Relaxed surfaces of Ni2GeSi3 (R3m)

Miller indices refer to the conventional cell with roughly a = 3.9 Å, c = 18.9 Å. A slab's termination, or an adsorbate's site, needn't be the most stable one. Unless it was free, the lattice is the bulk crystal's, which may come from another functional.

A (0001) slab (2 Ge, 4 Ni and 6 Si atoms), relaxed in RPBE with the first 8 atoms held:
12
Lattice="3.9251 0 0 -1.9625 3.3992 0 0 0 25.2561" pbc="T T F"
Ge 0 0 5.769
Ni 1.963 1.133 6.683
Si 0 2.266 7.362
Si 1.963 1.133 8.973
Ni 0 2.266 9.746
Si 0 0 10.552
Ge 0 2.266 12.204
Ni 0 0 13.08
Si 1.963 1.133 13.872
Si 0 0 15.456
Ni 1.963 1.133 16.195
Si 0 2.266 16.87

A (0001) slab with CO added as an adsorbate (1 C, 6 Ge, 12 Ni, 1 O and 18 Si atoms), relaxed in RPBE with the first 24 atoms held:
38
Lattice="0 6.7984 0 -5.8876 3.3992 0 0 0 25.2561" pbc="T T F"
Si -3.925 2.266 5.886
Si 0 2.266 5.886
Si -1.963 5.665 5.886
Ni -1.963 1.133 6.561
Ni -3.925 4.532 6.561
Ni 0 4.532 6.561
Si 0 0 7.3
Si -1.963 3.399 7.3
Si -3.925 6.798 7.3
Si -1.963 1.133 8.884
Si -3.925 4.532 8.884
Si 0 4.532 8.884
Ni 0 0 9.676
Ni -1.963 3.399 9.676
Ni -3.925 6.798 9.676
Ge -3.925 2.266 10.552
Ge 0 2.266 10.552
Ge -1.963 5.665 10.552
Si 0 0 12.204
Si -1.963 3.399 12.204
Si -3.925 6.798 12.204
Ni -3.925 2.266 13.01
Ni 0 2.266 13.01
Ni -1.963 5.665 13.01
Si -1.962 1.133 13.723
Si 0 4.532 13.723
Si -3.925 4.532 13.912
Si -3.925 2.315 15.382
Si -5.845 5.641 15.382
Si -2.005 5.641 15.382
Ni -1.962 1.133 15.978
Ni 0 4.532 15.978
Ni -3.925 4.532 16.354
Ge -1.783 3.296 17.076
Ge -0.18 6.694 17.077
Ge -3.925 7.006 17.076
C -3.926 4.532 18.181
O -3.926 4.532 19.349

A (0001) slab with CO added as an adsorbate (1 C, 6 Ge, 12 Ni, 1 O and 18 Si atoms), relaxed in RPBE with the first 24 atoms held:
38
Lattice="0 6.7984 0 -5.8876 3.3992 0 0 0 25.2561" pbc="T T F"
Si -3.925 2.266 5.886
Si 0 2.266 5.886
Si -1.963 5.665 5.886
Ni -1.963 1.133 6.561
Ni -3.925 4.532 6.561
Ni 0 4.532 6.561
Si 0 0 7.3
Si -1.963 3.399 7.3
Si -3.925 6.798 7.3
Si -1.963 1.133 8.884
Si -3.925 4.532 8.884
Si 0 4.532 8.884
Ni 0 0 9.676
Ni -1.963 3.399 9.676
Ni -3.925 6.798 9.676
Ge -3.925 2.266 10.552
Ge 0 2.266 10.552
Ge -1.963 5.665 10.552
Si 0 0 12.204
Si -1.963 3.399 12.204
Si -3.925 6.798 12.204
Ni -3.925 2.266 13.01
Ni 0 2.266 13.01
Ni -1.963 5.665 13.01
Si -1.962 1.133 13.786
Si -3.925 4.532 13.786
Si 0 4.532 13.785
Si -3.925 2.267 15.394
Si 0 2.266 15.393
Si -1.962 5.666 15.394
Ni -1.962 1.134 16.07
Ni -3.925 4.533 16.07
Ni 0 4.532 16.069
Ge 0.001 -0.001 17.023
Ge -1.962 3.4 17.024
Ge -3.925 6.799 17.024
O -0.118 2.36 21.295
C -5.672 4.673 21.379

A (0001) slab with CO added as an adsorbate (1 C, 6 Ge, 12 Ni, 1 O and 18 Si atoms), relaxed in RPBE with the first 24 atoms held:
38
Lattice="0 6.7984 0 -5.8876 3.3992 0 0 0 25.2561" pbc="T T F"
Ge 0 0 5.769
Ge -1.963 3.399 5.769
Ge -3.925 6.798 5.769
Ni -1.963 1.133 6.683
Ni -3.925 4.532 6.683
Ni 0 4.532 6.683
Si -3.925 2.266 7.362
Si 0 2.266 7.362
Si -1.963 5.665 7.362
Si -1.963 1.133 8.973
Si -3.925 4.532 8.973
Si 0 4.532 8.973
Ni -3.925 2.266 9.746
Ni 0 2.266 9.746
Ni -1.963 5.665 9.746
Si 0 0 10.552
Si -1.963 3.399 10.552
Si -3.925 6.798 10.552
Ge -3.925 2.266 12.204
Ge 0 2.266 12.204
Ge -1.963 5.665 12.204
Ni 0 0 13.08
Ni -1.963 3.399 13.08
Ni -3.925 6.798 13.08
Si -1.963 1.133 13.882
Si -3.925 4.532 13.882
Si 0 4.532 13.882
Si -0.001 0.001 15.459
Si -1.964 3.4 15.459
Si -3.926 6.799 15.459
Ni -1.964 1.134 16.203
Ni -3.926 4.533 16.204
Ni -0.001 4.533 16.203
Si -3.926 2.267 16.876
Si -0.001 2.267 16.875
Si -1.963 5.666 16.876
C -5.364 4.307 21.255
O -4.98 5.217 21.824
